Relaxed structures: Ti2As

In Ti2As, every Ti atom was replaced by Sc, Zr or Ta. Each began in the structure of Ti2As, and the atoms and the lattice relaxed within its symmetry.

Ti2As (P-62m), relaxed in r2SCAN (our DFT code):
{"group": "P-62m", "cell": {"a": 6.794, "c": 3.593}, "sites": [["As", "1a", 0, 0, 0], ["As", "2d", "1/3", "2/3", 0.5], ["Ti", "3f", 0, 0.5922, 0], ["Ti", "3g", 0, 0.255, 0.5]]}

Ti2As (P-62m), relaxed in PBEsol (our DFT code):
{"group": "P-62m", "cell": {"a": 6.75, "c": 3.55}, "sites": [["As", "1a", 0, 0, 0], ["As", "2d", "1/3", "2/3", 0.5], ["Ti", "3f", 0, 0.592, 0], ["Ti", "3g", 0, 0.2555, 0.5]]}

Ti2As (P-62m), relaxed in BEEF-vdW (VASP):
{"group": "P-62m", "cell": {"a": 6.829, "c": 3.594}, "sites": [["As", "1a", 0, 0, 0], ["As", "2d", "1/3", "2/3", 0.5], ["Ti", "3f", 0, 0.5924, 0], ["Ti", "3g", 0, 0.2556, 0.5]]}

Ti2As (P-62m), relaxed in optB88-vdW (VASP):
{"group": "P-62m", "cell": {"a": 6.824, "c": 3.6}, "sites": [["As", "1a", 0, 0, 0], ["As", "2d", "1/3", "2/3", 0.5], ["Ti", "3f", 0, 0.5917, 0], ["Ti", "3g", 0, 0.2559, 0.5]]}

Ti2As (P-62m), relaxed in LAK (VASP):
{"group": "P-62m", "cell": {"a": 6.85, "c": 3.622}, "sites": [["As", "1a", 0, 0, 0], ["As", "2d", "1/3", "2/3", 0.5], ["Ti", "3f", 0, 0.5936, 0], ["Ti", "3g", 0, 0.2556, 0.5]]}

Ti2As (P-62m), relaxed in HSE06 (our DFT code):
{"group": "P-62m", "cell": {"a": 6.736, "c": 3.602}, "sites": [["As", "1a", 0, 0, 0], ["As", "2d", "1/3", "2/3", 0.5], ["Ti", "3f", 0, 0.5913, 0], ["Ti", "3g", 0, 0.2544, 0.5]]}

Ti2As (P-62m), relaxed in rev-vdW-DF2 (CP2K):
{"group": "P-62m", "cell": {"a": 6.821, "c": 3.588}, "sites": [["As", "1a", 0, 0, 0], ["As", "2d", "1/3", "2/3", 0.5], ["Ti", "3f", 0, 0.5926, 0], ["Ti", "3g", 0, 0.2561, 0.5]]}

Sc2As (P-62m), relaxed in BEEF-vdW (VASP):
{"group": "P-62m", "cell": {"a": 7.349, "c": 3.86}, "sites": [["As", "1a", 0, 0, 0], ["As", "2d", "1/3", "2/3", 0.5], ["Sc", "3f", 0, 0.5986, 0], ["Sc", "3g", 0, 0.2601, 0.5]]}

Sc2As (P-62m), relaxed in optB88-vdW (VASP):
{"group": "P-62m", "cell": {"a": 7.323, "c": 3.854}, "sites": [["As", "1a", 0, 0, 0], ["As", "2d", "1/3", "2/3", 0.5], ["Sc", "3f", 0, 0.5985, 0], ["Sc", "3g", 0, 0.2606, 0.5]]}

Sc2As (P-62m), relaxed in LAK (VASP):
{"group": "P-62m", "cell": {"a": 7.391, "c": 3.892}, "sites": [["As", "1a", 0, 0, 0], ["As", "2d", "1/3", "2/3", 0.5], ["Sc", "3f", 0, 0.6018, 0], ["Sc", "3g", 0, 0.2613, 0.5]]}

Sc2As (P-62m), relaxed in HSE06 (our DFT code):
{"group": "P-62m", "cell": {"a": 7.311, "c": 3.865}, "sites": [["As", "1a", 0, 0, 0], ["As", "2d", "1/3", "2/3", 0.5], ["Sc", "3f", 0, 0.6008, 0], ["Sc", "3g", 0, 0.2589, 0.5]]}

Sc2As (P-62m), relaxed in rev-vdW-DF2 (CP2K):
{"group": "P-62m", "cell": {"a": 7.319, "c": 3.845}, "sites": [["As", "1a", 0, 0, 0], ["As", "2d", "1/3", "2/3", 0.5], ["Sc", "3f", 0, 0.5981, 0], ["Sc", "3g", 0, 0.26, 0.5]]}

Zr2As (P-62m), relaxed in PBEsol (our DFT code):
{"group": "P-62m", "cell": {"a": 7.271, "c": 3.796}, "sites": [["As", "1a", 0, 0, 0], ["As", "2d", "1/3", "2/3", 0.5], ["Zr", "3f", 0, 0.5906, 0], ["Zr", "3g", 0, 0.2558, 0.5]]}

Zr2As (P-62m), relaxed in BEEF-vdW (VASP):
{"group": "P-62m", "cell": {"a": 7.366, "c": 3.841}, "sites": [["As", "1a", 0, 0, 0], ["As", "2d", "1/3", "2/3", 0.5], ["Zr", "3f", 0, 0.5911, 0], ["Zr", "3g", 0, 0.2556, 0.5]]}

Zr2As (P-62m), relaxed in optB88-vdW (VASP):
{"group": "P-62m", "cell": {"a": 7.362, "c": 3.839}, "sites": [["As", "1a", 0, 0, 0], ["As", "2d", "1/3", "2/3", 0.5], ["Zr", "3f", 0, 0.5902, 0], ["Zr", "3g", 0, 0.2562, 0.5]]}

Zr2As (P-62m), relaxed in LAK (VASP):
{"group": "P-62m", "cell": {"a": 7.411, "c": 3.883}, "sites": [["As", "1a", 0, 0, 0], ["As", "2d", "1/3", "2/3", 0.5], ["Zr", "3f", 0, 0.5916, 0], ["Zr", "3g", 0, 0.2545, 0.5]]}

Zr2As (P-62m), relaxed in HSE06 (our DFT code):
{"group": "P-62m", "cell": {"a": 7.295, "c": 3.835}, "sites": [["As", "1a", 0, 0, 0], ["As", "2d", "1/3", "2/3", 0.5], ["Zr", "3f", 0, 0.5911, 0], ["Zr", "3g", 0, 0.2542, 0.5]]}

Ta2As (P-62m), unstable to distortion according to a learned potential, relaxed in PBEsol (our DFT code):
{"group": "P-62m", "cell": {"a": 7.14, "c": 3.349}, "sites": [["As", "1a", 0, 0, 0], ["As", "2d", "1/3", "2/3", 0.5], ["Ta", "3f", 0, 0.6039, 0], ["Ta", "3g", 0, 0.263, 0.5]]}

Ta2As (P-62m), unstable to distortion according to a learned potential, relaxed in BEEF-vdW (VASP):
{"group": "P-62m", "cell": {"a": 7.232, "c": 3.379}, "sites": [["As", "1a", 0, 0, 0], ["As", "2d", "1/3", "2/3", 0.5], ["Ta", "3f", 0, 0.6042, 0], ["Ta", "3g", 0, 0.2633, 0.5]]}

Ta2As (P-62m), unstable to distortion according to a learned potential, relaxed in optB88-vdW (VASP):
{"group": "P-62m", "cell": {"a": 7.237, "c": 3.384}, "sites": [["As", "1a", 0, 0, 0], ["As", "2d", "1/3", "2/3", 0.5], ["Ta", "3f", 0, 0.6041, 0], ["Ta", "3g", 0, 0.2638, 0.5]]}

Ta2As (P-62m), unstable to distortion according to a learned potential, relaxed in LAK (VASP):
{"group": "P-62m", "cell": {"a": 7.244, "c": 3.407}, "sites": [["As", "1a", 0, 0, 0], ["As", "2d", "1/3", "2/3", 0.5], ["Ta", "3f", 0, 0.6019, 0], ["Ta", "3g", 0, 0.263, 0.5]]}

Ta2As (P-62m), unstable to distortion according to a learned potential, relaxed in HSE06 (our DFT code):
{"group": "P-62m", "cell": {"a": 7.156, "c": 3.367}, "sites": [["As", "1a", 0, 0, 0], ["As", "2d", "1/3", "2/3", 0.5], ["Ta", "3f", 0, 0.6025, 0], ["Ta", "3g", 0, 0.2627, 0.5]]}

Zr2As (P-62m), held on the lattice of Ti2As, relaxed in r2SCAN (our DFT code):
{"group": "P-62m", "cell": {"a": 6.794, "c": 3.593}, "sites": [["As", "1a", 0, 0, 0], ["As", "2d", "1/3", "2/3", 0.5], ["Zr", "3f", 0, 0.5901, 0], ["Zr", "3g", 0, 0.2572, 0.5]]}

Zr2As (P-62m), held on the lattice of Ti2As, relaxed in PBEsol (our DFT code):
{"group": "P-62m", "cell": {"a": 6.75, "c": 3.55}, "sites": [["As", "1a", 0, 0, 0], ["As", "2d", "1/3", "2/3", 0.5], ["Zr", "3f", 0, 0.5903, 0], ["Zr", "3g", 0, 0.2581, 0.5]]}

Zr2As (P-62m), held on the lattice of Ti2As, relaxed in BEEF-vdW (VASP):
{"group": "P-62m", "cell": {"a": 6.829, "c": 3.594}, "sites": [["As", "1a", 0, 0, 0], ["As", "2d", "1/3", "2/3", 0.5], ["Zr", "3f", 0, 0.5905, 0], ["Zr", "3g", 0, 0.2576, 0.5]]}

Zr2As (P-62m), held on the lattice of Ti2As, relaxed in optB88-vdW (VASP):
{"group": "P-62m", "cell": {"a": 6.824, "c": 3.6}, "sites": [["As", "1a", 0, 0, 0], ["As", "2d", "1/3", "2/3", 0.5], ["Zr", "3f", 0, 0.59, 0], ["Zr", "3g", 0, 0.2578, 0.5]]}

Zr2As (P-62m), held on the lattice of Ti2As, relaxed in LAK (VASP):
{"group": "P-62m", "cell": {"a": 6.849, "c": 3.622}, "sites": [["As", "1a", 0, 0, 0], ["As", "2d", "1/3", "2/3", 0.5], ["Zr", "3f", 0, 0.5903, 0], ["Zr", "3g", 0, 0.2567, 0.5]]}

Zr2As (P-62m), held on the lattice of Ti2As, relaxed in HSE06 (our DFT code):
{"group": "P-62m", "cell": {"a": 6.735, "c": 3.602}, "sites": [["As", "1a", 0, 0, 0], ["As", "2d", "1/3", "2/3", 0.5], ["Zr", "3f", 0, 0.5895, 0], ["Zr", "3g", 0, 0.2561, 0.5]]}
